Relaxed structures from a DFT study of gaseous OBr2; name: oxygen dibromide

They can include metastable forms and fragments. An ion may have rearranged or come apart. Learned potentials proposed many of the starting structures.

The neutral form of OBr2 (2 Br and 1 O atoms, singlet), relaxed in ωB97X-D3(BJ):
3
pbc="F F F"
O -0.297 0.326 -0.504
Br -1.009 0.192 1.165
Br 1.306 -0.518 -0.661

The cation of OBr2 (2 Br and 1 O atoms, charge +1, doublet), relaxed in ωB97X-D3(BJ):
3
pbc="F F F"
O -0.298 0.223 -0.458
Br -1.016 0.232 1.154
Br 1.314 -0.455 -0.696

The anion of OBr2 (2 Br and 1 O atoms, charge -1, doublet), relaxed in ωB97X-D3(BJ):
3
pbc="F F F"
O -0.497 0.437 -0.488
Br -1.14 0.281 1.167
Br 1.637 -0.718 -0.679
